Relaxed crystal structures

KSiH3 (Pnma), relaxed in r2SCAN:
{"group": "Pnma", "cell": {"a": 8.805, "b": 5.339, "c": 6.741}, "sites": [["K", "4c", 0.1961, 0.25, 0.1579], ["Si", "4c", 0.0316, 0.25, 0.6573], ["H", "4c", 0.194, 0.25, 0.5743], ["H", "8d", 0.0664, 0.0412, 0.8096]]}

BeH(BH4) (I212121), relaxed in r2SCAN:
{"group": "I2_12_12_1", "cell": {"a": 6.648, "b": 4.358, "c": 8.369}, "sites": [["Be", "4c", 0, 0.25, 0.1429], ["B", "4b", 0.25, 0.185, 0], ["H", "4a", 0.0313, 0, 0.25], ["H", "8d", 0.2264, 0.3613, 0.1132], ["H", "8d", 0.1071, 0.0248, 0.9685]]}

MgBe2H6 (C2/c), relaxed in r2SCAN:
{"group": "C2/c", "cell": {"a": 8.773, "b": 8.076, "c": 4.661, "beta": 109.23}, "sites": [["Mg", "4e", 0, 0.867, 0.25], ["Be", "8f", 0.2934, 0.0775, 0.2649], ["H", "8f", 0.1188, 0.072, 0.1588], ["H", "8f", 0.3454, 0.2421, 0.3297], ["H", "8f", 0.3593, 0.0181, 0.0379]]}

MgBe2H6 (C2/c), relaxed in r2SCAN:
{"group": "C2/c", "cell": {"a": 10.76, "b": 7.662, "c": 8.886, "beta": 117.4}, "sites": [["Mg", "4e", 0, 0.0196, 0.25], ["Mg", "4d", 0.25, 0.25, 0.5], ["Be", "8f", 0.0091, 0.2781, 0.977], ["Be", "8f", 0.1831, 0.4967, 0.1881], ["H", "8f", 0.9538, 0.2342, 0.093], ["H", "8f", 0.303, 0.5715, 0.1765], ["H", "8f", 0.0511, 0.1237, 0.9311], ["H", "8f", 0.227, 0.4261, 0.3481], ["H", "8f", 0.1321, 0.3818, 0.0476], ["H", "8f", 0.904, 0.3563, 0.8249]]}

MgBe2H6 (C2/c), relaxed in r2SCANh:
{"group": "C2/c", "cell": {"a": 10.756, "b": 7.655, "c": 8.881, "beta": 117.39}, "sites": [["Mg", "4e", 0, 0.0195, 0.25], ["Mg", "4d", 0.25, 0.25, 0.5], ["Be", "8f", 0.0091, 0.2781, 0.9769], ["Be", "8f", 0.1833, 0.4966, 0.1882], ["H", "8f", 0.9537, 0.2344, 0.0929], ["H", "8f", 0.3031, 0.5715, 0.1764], ["H", "8f", 0.0509, 0.1237, 0.9309], ["H", "8f", 0.2272, 0.4258, 0.3481], ["H", "8f", 0.132, 0.3817, 0.0476], ["H", "8f", 0.9041, 0.3566, 0.825]]}

MgAlH5 (P21/c), relaxed in r2SCAN:
{"group": "P2_1/c", "cell": {"a": 4.736, "b": 8.792, "c": 6.594, "beta": 109.77}, "sites": [["Mg", "4e", 0.5276, 0.9845, 0.2531], ["Al", "4e", 0.092, 0.2449, 0.3953], ["H", "4e", 0.3975, 0.1206, 0.4438], ["H", "4e", 0.3486, 0.3898, 0.4944], ["H", "4e", 0.1223, 0.5928, 0.1992], ["H", "4e", 0.1957, 0.8622, 0.1437], ["H", "4e", 0.131, 0.3033, 0.1562]]}

KGeH3 (Pnma), relaxed in r2SCANh:
{"group": "Pnma", "cell": {"a": 8.792, "b": 5.477, "c": 6.872}, "sites": [["K", "4c", 0.1955, 0.25, 0.1557], ["Ge", "4c", 0.0284, 0.25, 0.6583], ["H", "4c", 0.1973, 0.25, 0.5729], ["H", "8d", 0.0698, 0.0401, 0.8127]]}

KGaH4 (Pnma), relaxed in r2SCAN:
{"group": "Pnma", "cell": {"a": 8.939, "b": 5.515, "c": 7.209}, "sites": [["K", "4c", 0.1791, 0.25, 0.1653], ["Ga", "4c", 0.0672, 0.25, 0.6902], ["H", "4c", 0.9086, 0.25, 0.5946], ["H", "4c", 0.2009, 0.25, 0.5464], ["H", "8d", 0.0836, 0.0177, 0.8196]]}

K12Ga5Ge7H41 (Pm), relaxed in r2SCAN:
{"group": "Pm", "cell": {"a": 8.856, "b": 5.493, "c": 21.049, "beta": 89.79}, "sites": [["K", "1a", 0.189, 0, 0.0533], ["K", "1a", 0.1795, 0, 0.3963], ["K", "1a", 0.1939, 0, 0.725], ["K", "1b", 0.8224, 0.5, 0.2826], ["K", "1b", 0.8027, 0.5, 0.6236], ["K", "1b", 0.8016, 0.5, 0.9483], ["K", "1b", 0.3222, 0.5, 0.2237], ["K", "1b", 0.3127, 0.5, 0.5651], ["K", "1b", 0.3011, 0.5, 0.889], ["K", "1a", 0.6805, 0, 0.1134], ["K", "1a", 0.6875, 0, 0.4578], ["K", "1a", 0.694, 0, 0.7871], ["Ga", "1b", 0.9312, 0.5, 0.1054], ["Ga", "1b", 0.9331, 0.5, 0.4439], ["Ga", "1a", 0.0704, 0, 0.2333], ["Ga", "1a", 0.5667, 0, 0.2749], ["Ga", "1b", 0.4356, 0.5, 0.4053], ["Ge", "1b", 0.4684, 0.5, 0.0544], ["Ge", "1b", 0.4698, 0.5, 0.7267], ["Ge", "1a", 0.027, 0, 0.5607], ["Ge", "1a", 0.0264, 0, 0.889], ["Ge", "1a", 0.5288, 0, 0.6235], ["Ge", "1a", 0.5244, 0, 0.9495], ["Ge", "1b", 0.9701, 0.5, 0.7855], ["H", "1b", 0.0864, 0.5, 0.1412], ["H", "1b", 0.7908, 0.5, 0.1522], ["H", "2c", 0.9186, 0.267, 0.0606], ["H", "1b", 0.0942, 0.5, 0.4757], ["H", "1b", 0.7981, 0.5, 0.4935], ["H", "2c", 0.9164, 0.2672, 0.3994], ["H", "1a", 0.9103, 0, 0.2009], ["H", "1a", 0.2055, 0, 0.1837], ["H", "2c", 0.0869, 0.2331, 0.2776], ["H", "1a", 0.4059, 0, 0.307], ["H", "1a", 0.7008, 0, 0.3242], ["H", "2c", 0.5836, 0.2324, 0.2302], ["H", "1b", 0.5959, 0.5, 0.3728], ["H", "1b", 0.3012, 0.5, 0.3561], ["H", "2c", 0.4183, 0.2671, 0.45], ["H", "1b", 0.303, 0.5, 0.0244], ["H", "2c", 0.4232, 0.2909, 0.1044], ["H", "1b", 0.3016, 0.5, 0.6991], ["H", "2c", 0.4279, 0.2903, 0.7771], ["H", "1a", 0.1952, 0, 0.5328], ["H", "2c", 0.0691, 0.2095, 0.611], ["H", "1a", 0.1939, 0, 0.8603], ["H", "2c", 0.0685, 0.2096, 0.9392], ["H", "1a", 0.6955, 0, 0.6522], ["H", "2c", 0.572, 0.2092, 0.5732], ["H", "1a", 0.6928, 0, 0.9764], ["H", "2c", 0.565, 0.2096, 0.8988], ["H", "1b", 0.8013, 0.5, 0.813], ["H", "2c", 0.9292, 0.2904, 0.735]]}
